Relaxed structures from a DFT study of interstitial Si in Si3N4 (P63/m)

They can include metastable forms, forms that only their symmetry keeps from distorting, and reference structures, such as a clean host or a free molecule. Many lattices were held, and may come from another functional. Learned potentials proposed many of the starting structures, and made any amorphous part.

A supercell with the defect (48 N and 37 Si atoms, charge -2), relaxed in r2SCAN:
85
Lattice="3.8027 -6.5865 -5.8122 3.8027 6.5865 -5.8122 7.6055 0 5.8122" pbc="T T T"
N 6.252 -1.976 -9.468
N 10.033 -0.174 -9.434
N 6.591 2.169 -9.43
N 8.629 -2.133 -7.987
Si 5.317 -1.589 -8.045
Si 10.05 -1.144 -7.987
N 5.239 0.165 -7.988
Si 7.384 2.659 -7.966
N 8.942 1.898 -7.95
N 5.967 -2.326 -6.694
Si 7.732 -2.488 -6.483
N 10.18 -0.194 -6.536
Si 5.197 1.103 -6.524
Si 9.835 1.515 -6.526
N 6.566 2.179 -6.51
N 5.155 -4.659 -5.078
Si 3.596 -3.915 -5.083
N 8.93 -2.359 -5.074
N 3.806 -2.219 -5.086
N 11.531 -2.216 -5.112
Si 5.523 -1.666 -5.079
Si 13.079 -1.508 -5.107
Si 10.175 -1.171 -5.085
Si 7.644 -0.569 -5.094
N 5.189 0.143 -5.075
N 12.857 0.216 -5.093
N 9.042 2.068 -5.076
Si 7.405 2.685 -5.074
N 4.83 4.42 -5.082
N 7.596 4.407 -5.053
Si 6.225 5.469 -5.076
Si 7.703 -2.483 -3.69
Si 6.026 -5.01 -3.615
N 7.604 -4.31 -3.64
N 2.411 -0.221 -3.636
N 10.161 -0.184 -3.634
Si 5.19 1.119 -3.628
Si 12.805 1.141 -3.621
Si 9.853 1.525 -3.642
N 3.818 2.185 -3.635
N 6.581 2.183 -3.628
N 11.439 2.209 -3.629
Si 4.035 3.913 -3.607
N 5.95 -2.309 -3.461
N 11.326 -2.225 -2.27
Si 11.194 -3.941 -2.198
N 8.556 -2.096 -2.181
Si 9.995 -1.157 -2.205
Si 2.391 -1.134 -2.158
N 5.198 0.19 -2.165
N 9.004 1.957 -2.191
Si 7.412 2.666 -2.183
N 7.629 4.384 -2.183
Si 9.21 5.092 -2.183
N 3.715 -2.207 -2.076
Si 5.303 -1.559 -2.116
N 10.08 4.635 -0.753
Si 8.98 -5.415 -0.736
N 7.611 -4.361 -0.73
N 10.392 -4.416 -0.733
Si 7.791 -2.635 -0.74
N 6.198 -1.956 -0.682
N 2.392 -0.166 -0.72
N 10.027 -0.218 -0.735
Si 5.167 1.196 -0.726
Si 9.834 1.497 -0.733
Si 2.232 1.591 -0.728
N 6.629 2.14 -0.739
N 11.429 2.176 -0.729
N 3.82 2.268 -0.719
Si 11.645 3.896 -0.727
N 8.62 -2.153 0.717
Si 10.067 -1.177 0.72
N 5.184 0.231 0.727
N 9.001 1.945 0.713
Si 7.413 2.672 0.717
Si 5.38 -1.491 0.752
Si 7.823 -2.658 2.168
N 6.242 -1.945 2.185
Si 5.152 1.212 2.165
Si 9.826 1.501 2.172
N 6.615 2.134 2.159
N 8.609 -2.163 3.627
N 5.212 0.23 3.618
N 8.959 1.91 3.604

A supercell with the defect (48 N and 37 Si atoms, charge -2), relaxed in HSE06:
85
Lattice="3.8027 -6.5865 -5.8122 3.8027 6.5865 -5.8122 7.6055 0 5.8122" pbc="T T T"
N 6.253 -1.98 -9.468
N 10.032 -0.17 -9.435
N 6.59 2.168 -9.432
N 8.63 -2.131 -7.986
Si 5.317 -1.592 -8.046
Si 10.051 -1.141 -7.987
N 5.236 0.163 -7.988
Si 7.383 2.66 -7.968
N 8.943 1.902 -7.949
N 5.97 -2.328 -6.693
Si 7.736 -2.486 -6.481
N 10.175 -0.194 -6.534
Si 5.198 1.099 -6.524
Si 9.832 1.516 -6.524
N 6.565 2.179 -6.513
N 5.156 -4.655 -5.078
Si 3.594 -3.916 -5.084
N 8.925 -2.348 -5.072
N 3.805 -2.219 -5.086
N 11.534 -2.218 -5.113
Si 5.521 -1.673 -5.079
Si 13.081 -1.51 -5.108
Si 10.181 -1.173 -5.084
Si 7.634 -0.558 -5.092
N 5.2 0.139 -5.074
N 12.854 0.213 -5.092
N 9.041 2.071 -5.075
Si 7.403 2.684 -5.075
N 4.831 4.42 -5.081
N 7.594 4.408 -5.053
Si 6.226 5.472 -5.077
Si 7.706 -2.483 -3.69
Si 6.027 -5.003 -3.615
N 7.606 -4.307 -3.641
N 2.41 -0.221 -3.637
N 10.156 -0.185 -3.635
Si 5.193 1.116 -3.628
Si 12.802 1.139 -3.62
Si 9.85 1.525 -3.642
N 3.82 2.183 -3.636
N 6.58 2.184 -3.628
N 11.438 2.207 -3.628
Si 4.038 3.91 -3.606
N 5.952 -2.313 -3.462
N 11.326 -2.226 -2.271
Si 11.194 -3.942 -2.199
N 8.555 -2.098 -2.181
Si 9.994 -1.157 -2.206
Si 2.392 -1.132 -2.158
N 5.197 0.19 -2.163
N 9.003 1.957 -2.19
Si 7.411 2.667 -2.183
N 7.628 4.386 -2.183
Si 9.21 5.09 -2.183
N 3.714 -2.207 -2.076
Si 5.303 -1.56 -2.116
N 10.081 4.631 -0.754
Si 8.978 -5.416 -0.735
N 7.609 -4.362 -0.728
N 10.391 -4.418 -0.734
Si 7.791 -2.637 -0.74
N 6.198 -1.955 -0.682
N 2.393 -0.162 -0.722
N 10.026 -0.219 -0.736
Si 5.166 1.196 -0.725
Si 9.835 1.498 -0.733
Si 2.234 1.599 -0.728
N 6.629 2.141 -0.739
N 11.431 2.172 -0.728
N 3.823 2.273 -0.717
Si 11.648 3.893 -0.726
N 8.621 -2.156 0.718
Si 10.066 -1.177 0.719
N 5.184 0.23 0.728
N 9 1.945 0.714
Si 7.411 2.672 0.716
Si 5.379 -1.493 0.752
Si 7.824 -2.66 2.169
N 6.242 -1.946 2.185
Si 5.151 1.211 2.166
Si 9.828 1.502 2.171
N 6.615 2.134 2.159
N 8.61 -2.164 3.628
N 5.211 0.229 3.618
N 8.962 1.913 3.604

A supercell with the defect (48 N and 37 Si atoms, charge -2), relaxed in PBEsol:
85
Lattice="3.8027 -6.5865 -5.8122 3.8027 6.5865 -5.8122 7.6055 0 5.8122" pbc="T T T"
N 6.264 -1.993 -9.464
N 10.043 -0.152 -9.431
N 6.574 2.17 -9.431
N 8.641 -2.126 -7.981
Si 5.323 -1.608 -8.045
Si 10.059 -1.128 -7.987
N 5.241 0.147 -7.987
Si 7.368 2.663 -7.967
N 8.925 1.898 -7.946
N 5.971 -2.359 -6.688
Si 7.748 -2.481 -6.472
N 10.182 -0.182 -6.53
Si 5.191 1.086 -6.525
Si 9.823 1.526 -6.523
N 6.548 2.18 -6.511
N 5.14 -4.656 -5.078
Si 3.577 -3.915 -5.084
N 8.953 -2.37 -5.071
N 3.807 -2.219 -5.087
N 11.537 -2.215 -5.112
Si 5.524 -1.694 -5.079
Si 13.092 -1.523 -5.107
Si 10.185 -1.163 -5.083
Si 7.627 -0.53 -5.094
N 5.208 0.12 -5.075
N 12.856 0.201 -5.093
N 9.031 2.084 -5.075
Si 7.386 2.689 -5.074
N 4.845 4.427 -5.08
N 7.593 4.41 -5.05
Si 6.236 5.492 -5.076
Si 7.716 -2.48 -3.702
Si 6.02 -4.982 -3.613
N 7.607 -4.302 -3.642
N 2.421 -0.208 -3.639
N 10.162 -0.171 -3.635
Si 5.186 1.104 -3.628
Si 12.794 1.126 -3.62
Si 9.844 1.54 -3.641
N 3.822 2.182 -3.639
N 6.566 2.183 -3.628
N 11.438 2.207 -3.628
Si 4.057 3.909 -3.604
N 5.952 -2.342 -3.464
N 11.324 -2.227 -2.274
Si 11.178 -3.944 -2.199
N 8.56 -2.088 -2.187
Si 2.402 -1.115 -2.157
Si 9.999 -1.146 -2.206
N 5.198 0.176 -2.165
N 8.995 1.968 -2.191
Si 7.397 2.67 -2.182
N 7.628 4.386 -2.181
Si 9.216 5.077 -2.182
N 3.715 -2.206 -2.072
Si 5.31 -1.573 -2.116
N 10.094 4.622 -0.755
Si 8.966 -5.43 -0.736
N 7.606 -4.362 -0.73
N 10.374 -4.418 -0.733
Si 7.804 -2.638 -0.744
N 6.206 -1.968 -0.683
N 10.036 -0.206 -0.736
N 2.402 -0.142 -0.721
Si 5.157 1.184 -0.727
Si 9.828 1.513 -0.732
Si 2.229 1.624 -0.73
N 6.62 2.13 -0.74
N 11.433 2.171 -0.728
N 3.827 2.278 -0.719
Si 11.668 3.891 -0.726
N 8.633 -2.151 0.714
Si 10.075 -1.165 0.718
N 5.177 0.217 0.726
N 8.99 1.958 0.712
Si 7.391 2.678 0.717
Si 5.385 -1.506 0.753
Si 7.84 -2.66 2.168
N 6.251 -1.957 2.185
Si 5.139 1.199 2.165
Si 9.821 1.516 2.168
N 6.604 2.123 2.159
N 8.625 -2.158 3.626
N 5.206 0.216 3.616
N 8.948 1.914 3.601

A supercell with the defect (48 N and 37 Si atoms, charge -2), relaxed in RPBE:
85
Lattice="3.8027 -6.5865 -5.8122 3.8027 6.5865 -5.8122 7.6055 0 5.8122" pbc="T T T"
N 6.263 -1.987 -9.463
N 10.04 -0.155 -9.432
N 6.578 2.167 -9.43
N 8.635 -2.121 -7.981
Si 5.321 -1.606 -8.045
Si 10.057 -1.13 -7.987
N 5.247 0.149 -7.986
Si 7.37 2.661 -7.967
N 8.924 1.89 -7.947
N 5.967 -2.357 -6.688
Si 7.744 -2.472 -6.468
N 10.185 -0.183 -6.532
Si 5.193 1.088 -6.525
Si 9.825 1.525 -6.524
N 6.552 2.177 -6.51
N 5.138 -4.665 -5.078
Si 3.579 -3.918 -5.084
N 8.958 -2.383 -5.071
N 3.804 -2.22 -5.087
N 11.537 -2.216 -5.113
Si 5.522 -1.692 -5.079
Si 13.091 -1.519 -5.107
Si 10.18 -1.165 -5.083
Si 7.63 -0.531 -5.095
N 5.208 0.121 -5.074
N 12.862 0.204 -5.092
N 9.035 2.084 -5.075
Si 7.39 2.687 -5.074
N 4.841 4.43 -5.079
Si 6.234 5.489 -5.076
N 7.593 4.409 -5.049
Si 7.712 -2.47 -3.706
Si 6.021 -4.987 -3.613
N 7.606 -4.301 -3.64
N 2.418 -0.21 -3.639
N 10.165 -0.171 -3.635
Si 5.188 1.106 -3.628
Si 12.797 1.127 -3.619
Si 9.847 1.538 -3.642
N 3.822 2.183 -3.639
N 6.57 2.18 -3.628
N 11.44 2.209 -3.628
Si 4.053 3.912 -3.603
N 5.948 -2.339 -3.465
N 11.322 -2.228 -2.274
Si 11.18 -3.947 -2.199
N 8.552 -2.079 -2.188
Si 2.399 -1.117 -2.157
Si 9.997 -1.146 -2.206
N 5.202 0.177 -2.166
N 8.996 1.963 -2.191
Si 7.4 2.666 -2.181
N 7.628 4.384 -2.181
Si 9.216 5.08 -2.182
N 3.714 -2.207 -2.071
Si 5.308 -1.57 -2.117
N 10.094 4.628 -0.754
Si 8.968 -5.428 -0.736
N 7.608 -4.359 -0.731
N 10.377 -4.42 -0.734
Si 7.801 -2.633 -0.745
N 6.205 -1.962 -0.683
N 10.034 -0.207 -0.736
N 2.398 -0.146 -0.721
Si 5.158 1.186 -0.727
Si 9.829 1.51 -0.732
Si 2.23 1.619 -0.729
N 6.626 2.124 -0.741
N 11.433 2.172 -0.728
N 3.827 2.278 -0.72
Si 11.664 3.894 -0.726
N 8.627 -2.145 0.713
Si 10.071 -1.166 0.718
N 5.179 0.22 0.726
N 8.99 1.952 0.712
Si 7.393 2.675 0.717
Si 5.384 -1.502 0.752
Si 7.837 -2.657 2.167
N 6.252 -1.95 2.185
Si 5.14 1.201 2.165
Si 9.821 1.513 2.169
N 6.609 2.116 2.159
N 8.62 -2.155 3.627
N 5.209 0.218 3.617
N 8.947 1.907 3.602
